Relaxed surfaces of AgAuSiZnS4 (I-4)

Miller indices refer to the conventional cell with roughly a = 5.7 Å, c = 10.1 Å. A slab's termination, or an adsorbate's site, needn't be the most stable one. Unless it was free, the lattice is the bulk crystal's, which may come from another functional.

A (101) slab (3 Ag, 3 Au, 12 S, 3 Si and 3 Zn atoms), relaxed in r2SCAN+rVV10 with the first 8 atoms held:
24
Lattice="5.652 0 0 -2.826 5.8101 0 0 0 28.3564" pbc="T T F"
Ag 2.826 3.061 12.138
S 1.165 1.259 12.87
Au 0 5.279 13.373
S -1.311 3.318 14.182
Si 0 1.686 14.608
S 1.661 5.794 15.16
Zn 2.826 3.904 15.842
S 1.311 2.184 16.218
S 0.868 3.894 7.697
Ag 2.655 5.489 7.932
Au 2.689 2.827 8.823
S 1.669 0.392 9.252
Si 0.027 4.439 9.597
S -1.103 2.718 10.229
Zn 0.056 0.772 10.935
S 1.297 4.929 11.239
Ag 2.613 0.183 17.009
S -1.597 4.063 17.809
S 4.441 0.487 18.831
Au 0.277 2.299 19.054
Si 2.995 4.738 19.554
Zn 2.616 1.071 20.109
S 1.842 3.201 20.487
S -1.388 5.267 21.108

A (110) slab (6 Ag, 6 Au, 24 S, 6 Si and 6 Zn atoms), relaxed in r2SCAN+rVV10 with the first 20 atoms held:
48
Lattice="7.9932 0 0 0 10.1529 0 0 0 26.3897" pbc="T T F"
Au 1.998 2.538 11.197
Zn 5.995 2.538 11.197
Zn 1.998 7.615 11.197
Au 5.995 7.615 11.197
S 4.1 3.858 11.444
S 0.103 8.934 11.444
S 6.243 1.218 13.092
S 2.246 6.295 13.092
Si 0 0 13.195
Ag 3.997 0 13.195
Ag 0 5.076 13.195
Si 3.997 5.076 13.195
S 1.75 1.218 13.298
S 5.747 6.295 13.298
S 3.894 3.858 14.945
S 7.89 8.934 14.945
Zn 1.998 2.538 15.193
Au 5.995 2.538 15.193
Au 1.998 7.615 15.193
Zn 5.995 7.615 15.193
S 4.268 9.19 7.305
S 0.169 4.054 7.365
Au 2.894 7.523 8.068
Zn 1.459 2.735 8.46
S 6.524 6.696 8.836
Si 4.008 0.002 9.127
S 5.467 1.569 9.137
Si 7.942 5.201 9.122
S 1.975 0.813 9.292
Ag 7.387 0.137 9.486
S 1.917 6.04 9.506
Ag 4.544 5.59 9.687
S 7.845 3.924 10.904
S 3.935 8.98 10.961
S 0.062 3.903 15.429
S 4.144 9 15.485
Ag 7.445 0.513 16.703
S 2.08 0.963 16.883
Ag 4.603 5.214 16.904
S 2.021 5.89 17.097
Si 4.048 0.124 17.268
Si 7.981 5.078 17.263
S 6.523 6.645 17.252
S 5.465 1.62 17.554
Zn 2.538 7.811 17.93
Au 1.102 2.446 18.322
S 3.828 9.131 19.025
S 7.722 4.113 19.084

A (101) slab (6 Ag, 6 Au, 24 S, 6 Si and 6 Zn atoms), relaxed in r2SCAN+rVV10 with the first 18 atoms held:
48
Lattice="5.652 0 0 0 11.6201 0 0 0 29.2151" pbc="T T F"
Ag 2.826 3.061 12.138
Ag 0 8.871 12.138
S 1.165 1.259 12.87
S 3.991 7.069 12.87
Au 0 5.279 13.373
Au 2.826 11.089 13.373
S 4.341 3.318 14.182
S 1.515 9.128 14.182
Si 0 1.686 14.608
Si 2.826 7.496 14.608
S 1.661 5.794 15.16
S 4.487 11.604 15.16
Zn 2.826 3.904 15.842
Zn 0 9.714 15.842
S 1.311 2.184 16.218
S 4.137 7.994 16.218
Ag 2.826 0.312 17.077
Ag 0 6.122 17.077
S 1.068 4.05 7.812
S 3.754 9.53 7.833
Ag 0.054 10.816 8.109
Au 2.825 3.078 8.926
S 4.306 5.967 9.114
Au 5.461 8.108 9.086
S 1.78 0.339 9.245
Si 0.095 4.455 9.589
Si 2.902 10.184 9.648
S 4.631 2.727 10.335
S 1.755 8.511 10.363
Zn 0.098 0.757 10.778
Zn 2.901 6.531 10.798
S 1.303 4.97 11.329
S 4.184 10.747 11.31
S 4.016 4.228 17.869
S 1.171 10.116 17.886
Au 0.631 2.7 18.419
Au 3.523 8.274 18.523
S 1.712 6.538 18.946
S 4.372 0.761 19.011
Si 0.004 10.756 19.531
Si 2.908 4.84 19.591
Zn 2.447 1.359 20.039
Zn 5.417 6.729 19.998
S 1.564 3.415 20.471
S 4.805 8.985 20.469
Ag 2.59 9.682 20.894
S 4.138 5.392 21.191
S 1.114 11.505 21.203

A (211) slab (5 Ag, 5 Au, 20 S, 5 Si and 5 Zn atoms), relaxed in r2SCAN+rVV10 with the first 13 atoms held:
40
Lattice="6.4609 0 0 -0.9557 10.2333 0 0 0 26.3884" pbc="T T F"
Si 5.505 8.672 11.492
S 3.465 9.204 11.83
Au 4.747 5.001 12.106
Ag 3.989 1.33 12.719
S 2.41 5.673 12.66
S 1.642 2.301 13.019
Zn 2.275 7.892 13.332
S 0.065 8.608 13.367
Si 1.516 4.221 13.945
S 5.937 4.753 14.283
Au 0.758 0.55 14.558
S 4.882 1.221 15.113
Ag 5.505 7.112 15.172
S 4.199 1.364 7.506
S 4.716 4.6 7.655
S 2.175 7.223 8.094
Au 2.6 9.466 8.153
Au 0.417 4.115 8.27
Ag 6.095 0.348 8.613
Si 4.087 2.955 8.908
Zn 4.09 6.495 8.883
S 2.127 3.467 9.625
Ag 1.652 6.169 10.269
S 0.23 10.012 10.311
S 5.618 6.755 10.558
Zn 0.763 1.998 10.86
S 5.037 2.797 10.854
S 3.125 8.037 15.506
Zn 4.86 3.37 15.834
S 2.608 4.15 15.807
Si 3.125 9.957 16.442
S 2.025 0.281 16.836
Ag 1.084 2.594 17.077
Au 2.826 5.923 17.432
S 0.238 6.756 17.492
Zn -0.436 8.938 17.513
S 5.451 3.501 18.099
Si 5.102 5.565 18.244
S 4.156 9.903 18.253
S 3.779 6.394 19.567

A (103) slab (4 Ag, 4 Au, 16 S, 4 Si and 4 Zn atoms), relaxed in r2SCAN+rVV10 with the first 12 atoms held:
32
Lattice="5.652 0 0 -2.826 9.8817 0 0 0 25.7354" pbc="T T F"
Ag 2.826 0.183 10.829
S 1.311 2.234 11.021
Zn 2.826 3.912 11.555
S 1.661 5.89 11.909
Si 2.826 7.64 12.281
S 1.515 9.266 12.728
Au 0 1.487 13.007
S 3.991 3.29 13.466
Ag 0 5.216 13.733
S -1.515 7.267 13.925
Zn 0 8.944 14.459
S 1.661 1.041 14.813
S 0.93 2.975 7.464
S 1.49 7.022 7.538
Au 2.754 1.689 8.019
Ag 2.673 4.811 8.152
Zn 2.559 8.353 8.936
S 4.589 0.721 9.027
Si 0.009 2.595 9.333
Au 0.918 6.399 9.716
S -1.203 4.276 9.87
S -1.564 8.044 10.637
Si 2.865 2.738 15.189
S 1.676 4.517 15.589
Au 3.471 6.399 16.078
S 1.094 8.048 16.302
Ag 5.471 0.303 16.677
Zn -0.225 4.234 16.777
S 4.095 2.408 16.883
Si -0.645 7.81 17.465
S -1.113 5.837 18.184
S -1.466 9.328 18.477
